Relaxed surfaces of Ca2Ru2O7 (Fd-3m)

Miller indices refer to the conventional cell with roughly a = 10.2 Å. A slab's termination, or an adsorbate's site, needn't be the most stable one. Unless it was free, the lattice is the bulk crystal's, which may come from another functional.

A (111) slab (16 Ca, 56 O and 16 Ru atoms), relaxed in r2SCAN with the first 36 atoms held:
88
Lattice="7.2079 0 0 0 12.4914 0 0 0 25.3778" pbc="T T F"
O 2.169 0.84 11.109
O 0 4.649 11.144
O 5.773 7.086 11.109
O 3.604 10.895 11.144
O 4.971 0.801 11.164
O 1.367 7.046 11.164
Ca 0.038 2.093 11.545
Ru 3.607 2.093 11.545
Ru 1.802 5.218 11.542
Ru 5.406 5.214 11.547
Ru 0.003 8.339 11.545
Ca 3.642 8.339 11.545
Ru 1.802 11.46 11.547
Ru 5.406 11.464 11.542
O 4.971 3.386 11.925
O 3.604 5.783 11.945
O 1.367 9.632 11.925
O 0 12.029 11.945
O 2.169 3.347 11.981
O 5.773 9.592 11.981
O 3.604 1.62 13.417
O 5.841 5.469 13.397
O 0 7.866 13.417
O 2.237 11.715 13.397
O 1.435 5.43 13.453
O 5.039 11.675 13.453
O 0 2.095 13.752
O 3.604 8.341 13.752
Ru 3.601 0.014 14.488
Ca 7.17 0.014 14.488
Ca 5.406 3.115 14.519
Ca 1.802 3.159 14.457
Ca 3.566 6.259 14.488
Ru 7.205 6.259 14.488
Ca 1.802 9.36 14.519
Ca 5.406 9.404 14.457
O 3.626 5.748 7.599
O 0.022 11.994 7.599
O 2.196 3.441 7.703
O 5.024 3.412 7.656
O 1.42 9.658 7.656
O 5.8 9.687 7.703
O 3.594 0.035 7.88
O 7.198 6.281 7.88
Ru 3.633 4.158 8.407
Ru 0.03 10.404 8.407
Ca 1.79 1.043 8.688
Ca 5.409 1.014 8.691
Ca 0.001 4.206 8.7
Ca 1.805 7.26 8.691
Ca 5.394 7.288 8.688
Ca 3.605 10.451 8.7
O 7.188 2.106 9.321
O 3.584 8.352 9.321
O 3.605 2.517 9.696
O 2.213 5.001 9.705
O 4.988 5.022 9.689
O 0.001 8.762 9.696
O 5.817 11.246 9.705
O 1.384 11.268 9.689
O 3.608 4.179 15.379
O 0.004 10.425 15.379
O 2.126 0.848 15.526
O 7.186 4.562 15.533
O 5.73 7.093 15.526
O 3.582 10.808 15.533
O 5.059 0.862 15.561
O 1.455 7.108 15.561
O 7.205 0.502 17.353
Ru 1.843 1.044 17.37
Ru 5.357 1.042 17.409
O 1.392 2.916 17.368
O 5.776 2.938 17.385
Ru 7.207 4.252 17.385
O 3.601 6.748 17.353
Ru 1.753 7.288 17.409
Ru 5.447 7.29 17.37
O 2.172 9.183 17.385
O 4.996 9.162 17.368
Ru 3.603 10.497 17.385
Ca 3.615 4.188 17.48
Ca 0.011 10.434 17.48
O 3.594 1.651 17.83
O 1.391 5.464 17.849
O 7.198 7.897 17.83
O 4.995 11.71 17.849
O 5.787 5.46 17.864
O 2.183 11.705 17.864

A (211) slab (24 Ca, 84 O and 24 Ru atoms, net moment 2 μB), relaxed in r2SCAN with the first 62 atoms held:
132
Lattice="7.2079 0 0 0 17.6606 0 0 0 29.6327" pbc="T T F"
Ca 1.802 2.918 11.947
Ca 5.406 2.98 11.903
Ru 1.802 11.782 11.923
Ru 5.406 11.777 11.927
O 1.435 0.442 12.137
O 5.773 13.687 12.137
O 5.841 0.386 12.177
O 1.367 13.632 12.177
O 3.604 7.765 12.492
O 3.604 12.18 12.492
O 0 3.686 12.966
Ru 3.601 5.893 12.966
Ca 7.17 5.893 12.966
O 0 8.101 12.966
Ru 0.003 14.724 12.966
Ca 3.642 14.724 12.966
O 3.604 4.021 13.44
O 3.604 17.267 13.44
O 1.435 11.345 13.795
O 5.841 11.4 13.756
O 1.367 15.816 13.756
O 5.773 15.76 13.795
Ru 1.802 0.005 14.009
Ru 5.406 0.01 14.005
Ca 5.406 8.806 14.029
Ca 1.802 8.869 13.985
O 2.169 1.915 14.219
O 5.039 6.331 14.219
O 4.971 1.86 14.258
O 2.237 6.275 14.258
O 0 0.408 14.574
O 0 13.654 14.574
Ca 0.038 2.952 15.048
Ru 3.607 2.952 15.048
O 3.604 9.574 15.048
Ca 3.566 11.782 15.048
Ru 7.205 11.782 15.048
O 3.604 13.989 15.048
O 0 5.495 15.522
O 0 9.91 15.522
O 4.971 4.043 15.838
O 2.237 17.289 15.838
O 2.169 3.988 15.877
O 5.039 17.233 15.877
Ru 1.802 5.899 16.087
Ru 5.406 5.893 16.091
Ca 1.802 14.695 16.111
Ca 5.406 14.757 16.067
O 1.367 7.748 16.34
O 5.773 7.804 16.301
O 1.435 12.219 16.301
O 5.841 12.163 16.34
O 3.604 1.882 16.656
O 3.604 6.297 16.656
Ru 3.601 0.01 17.13
Ca 7.17 0.01 17.13
O 0 2.217 17.13
Ru 0.003 8.84 17.13
Ca 3.642 8.84 17.13
O 0 15.463 17.13
O 3.604 11.383 17.604
O 3.604 15.798 17.604
O 4.228 12.413 7.707
O 1.745 11.064 7.957
Ru 3.229 11.544 8.803
Ca 6.96 12.03 8.812
O 7.165 14.054 8.861
O 3.852 9.912 9.221
O 3.65 5.751 9.317
O 1.371 17.31 9.742
O 5.776 17.318 9.747
Ru 5.347 6.124 10.01
Ru 1.961 6.167 10.003
O 5.17 7.944 9.967
O 2.126 7.99 9.978
Ca 1.623 14.842 10.006
Ca 5.468 14.774 10.01
O 4.985 12.162 10.128
O 2.253 12.451 10.076
O 0.048 6.276 10.274
O 7.183 1.888 10.434
Ru 7.186 0.121 10.696
Ru 3.697 8.877 10.849
O 3.559 15.487 10.83
O 3.614 2.248 10.93
Ca 3.596 0.057 10.96
Ca 0.039 8.923 11.001
O 0.017 11.332 11.231
O 7.171 15.778 11.38
O 2.203 5.361 11.648
O 2.196 9.947 11.572
O 5.104 5.382 11.704
O 5.044 9.873 11.774
O 1.431 5.446 17.909
O 5.825 5.482 17.922
O 5.765 9.848 17.937
O 1.398 9.91 18.016
Ca 1.823 3.054 18.059
Ru 1.76 11.801 18.08
Ca 5.426 2.987 18.165
Ru 5.379 11.746 18.277
O 2.125 0.448 18.393
O 5.063 0.462 18.371
O 5.041 13.648 18.536
O 2.195 13.606 18.64
O 7.156 7.822 18.782
O 0.046 12.184 18.786
Ca 3.618 5.892 19.119
Ca 7.2 14.666 19.149
Ru 3.649 14.796 19.167
Ru 7.179 5.94 19.335
O 3.625 8.128 19.317
O 3.609 3.638 19.363
O 0.019 3.923 19.71
O 4.929 11.27 19.948
O 0.015 17.129 19.902
O 5.036 15.793 20.023
Ca 1.678 8.592 20.11
Ca 5.485 8.947 20.109
O 2.197 15.738 20.077
Ru 5.386 0.017 20.152
Ru 1.847 17.595 20.171
O 1.42 6.292 20.348
O 5.811 6.249 20.444
O 5.829 1.788 20.563
O 3.608 0.39 20.766
O 1.399 1.699 20.896
Ca 3.666 2.748 21.271
Ru 0.195 3.1 21.367
O 0.067 9.364 21.511
O 1.596 3.948 22.014
O 6.121 3.297 22.491

A (211) slab (24 Ca, 84 O and 24 Ru atoms, net moment 2.3 μB), relaxed in r2SCAN with the first 62 atoms held:
132
Lattice="7.2079 0 0 0 17.6606 0 0 0 29.6327" pbc="T T F"
Ca 1.802 2.918 11.947
Ca 5.406 2.98 11.903
Ru 1.802 11.782 11.923
Ru 5.406 11.777 11.927
O 1.435 0.442 12.137
O 5.773 13.687 12.137
O 5.841 0.386 12.177
O 1.367 13.632 12.177
O 3.604 7.765 12.492
O 3.604 12.18 12.492
O 0 3.686 12.966
Ru 3.601 5.893 12.966
Ca 7.17 5.893 12.966
O 0 8.101 12.966
Ru 0.003 14.724 12.966
Ca 3.642 14.724 12.966
O 3.604 4.021 13.44
O 3.604 17.267 13.44
O 1.435 11.345 13.795
O 5.841 11.4 13.756
O 1.367 15.816 13.756
O 5.773 15.76 13.795
Ru 1.802 0.005 14.009
Ru 5.406 0.01 14.005
Ca 5.406 8.806 14.029
Ca 1.802 8.869 13.985
O 2.169 1.915 14.219
O 5.039 6.331 14.219
O 4.971 1.86 14.258
O 2.237 6.275 14.258
O 0 0.408 14.574
O 0 13.654 14.574
Ca 0.038 2.952 15.048
Ru 3.607 2.952 15.048
O 3.604 9.574 15.048
Ca 3.566 11.782 15.048
Ru 7.205 11.782 15.048
O 3.604 13.989 15.048
O 0 5.495 15.522
O 0 9.91 15.522
O 4.971 4.043 15.838
O 2.237 17.289 15.838
O 2.169 3.988 15.877
O 5.039 17.233 15.877
Ru 1.802 5.899 16.087
Ru 5.406 5.893 16.091
Ca 1.802 14.695 16.111
Ca 5.406 14.757 16.067
O 1.367 7.748 16.34
O 5.773 7.804 16.301
O 1.435 12.219 16.301
O 5.841 12.163 16.34
O 3.604 1.882 16.656
O 3.604 6.297 16.656
Ru 3.601 0.01 17.13
Ca 7.17 0.01 17.13
O 0 2.217 17.13
Ru 0.003 8.84 17.13
Ca 3.642 8.84 17.13
O 0 15.463 17.13
O 3.604 11.383 17.604
O 3.604 15.798 17.604
O 4.221 12.42 7.71
O 1.745 11.059 7.961
Ru 3.23 11.544 8.806
Ca 6.97 12.031 8.822
O 7.166 14.06 8.86
O 3.855 9.912 9.221
O 3.65 5.747 9.32
O 1.365 17.317 9.733
O 5.774 17.312 9.744
Ru 5.347 6.122 10.01
Ru 1.959 6.165 10.003
O 5.171 7.943 9.969
O 2.126 7.988 9.978
Ca 5.47 14.781 10.01
Ca 1.623 14.853 10.003
O 4.986 12.161 10.127
O 2.248 12.453 10.075
O 0.048 6.273 10.274
O 7.183 1.895 10.443
Ru 7.18 0.125 10.698
Ru 3.696 8.876 10.85
O 3.56 15.486 10.829
O 3.608 2.254 10.922
Ca 3.585 0.057 10.957
Ca 0.038 8.922 11
O 0.017 11.332 11.232
O 7.174 15.78 11.381
O 2.195 9.946 11.572
O 2.2 5.361 11.65
O 5.104 5.382 11.703
O 5.045 9.874 11.774
O 1.432 5.444 17.91
O 5.828 5.476 17.923
O 5.767 9.846 17.937
Ca 1.833 3.058 18.038
O 1.403 9.908 18.016
Ru 1.759 11.8 18.078
Ca 5.43 2.98 18.179
Ru 5.378 11.749 18.278
O 2.135 0.469 18.418
O 5.078 0.46 18.358
O 5.032 13.641 18.543
O 2.191 13.6 18.651
O 7.157 7.815 18.781
O 0.044 12.182 18.781
Ca 3.621 5.881 19.124
Ca 7.197 14.673 19.151
Ru 3.641 14.807 19.169
Ru 7.186 5.931 19.334
O 3.628 8.118 19.316
O 3.6 3.623 19.375
O 0.033 3.909 19.71
O 4.93 11.264 19.947
O 0.017 17.124 19.882
O 5.039 15.795 20.009
Ru 5.391 0.022 20.142
Ca 1.681 8.589 20.108
Ca 5.487 8.945 20.107
O 2.205 15.748 20.06
Ru 1.845 17.612 20.183
O 1.421 6.29 20.349
O 5.819 6.233 20.443
O 5.844 1.792 20.545
O 3.623 0.41 20.757
O 1.383 1.6 21.144
Ca 3.68 2.746 21.296
Ru 0.207 3.083 21.368
O 0.07 9.365 21.505
O 1.608 3.962 21.981
O 6.138 3.298 22.498
